Relaxed crystal structures

YCu4Si2 (P42/mnm), relaxed in r2SCAN:
{"group": "P4_2/mnm", "cell": {"a": 7.249, "c": 3.823}, "sites": [["Y", "2b", 0, 0, 0.5], ["Cu", "8i", 0.0884, 0.3427, 0], ["Si", "4g", 0.2181, 0.7819, 0]]}

Ba4Ga3Si (Pmm2), relaxed in r2SCAN:
{"group": "Pmm2", "cell": {"a": 4.419, "b": 4.926, "c": 12.806}, "sites": [["Ba", "1a", 0, 0, 0], ["Ba", "1b", 0, 0.5, 0.4952], ["Ba", "1c", 0.5, 0, 0.2687], ["Ba", "1d", 0.5, 0.5, 0.7861], ["Ga", "1a", 0, 0, 0.6962], ["Ga", "1b", 0, 0.5, 0.1925], ["Ga", "1c", 0.5, 0, 0.5844], ["Si", "1d", 0.5, 0.5, 0.0766]]}

Sr4Ga3Si (Pmm2), relaxed in r2SCAN:
{"group": "Pmm2", "cell": {"a": 4.323, "b": 4.74, "c": 11.843}, "sites": [["Sr", "1a", 0, 0, 0], ["Sr", "1b", 0, 0.5, 0.4972], ["Sr", "1c", 0.5, 0, 0.2763], ["Sr", "1d", 0.5, 0.5, 0.7845], ["Ga", "1a", 0, 0, 0.698], ["Ga", "1b", 0, 0.5, 0.1995], ["Ga", "1c", 0.5, 0, 0.5828], ["Si", "1d", 0.5, 0.5, 0.0749]]}

MgSi (Cmcm), relaxed in r2SCAN:
{"group": "Cmcm", "cell": {"a": 4.087, "b": 9.964, "c": 3.648}, "sites": [["Mg", "4c", 0, 0.1469, 0.25], ["Si", "4c", 0, 0.4226, 0.25]]}
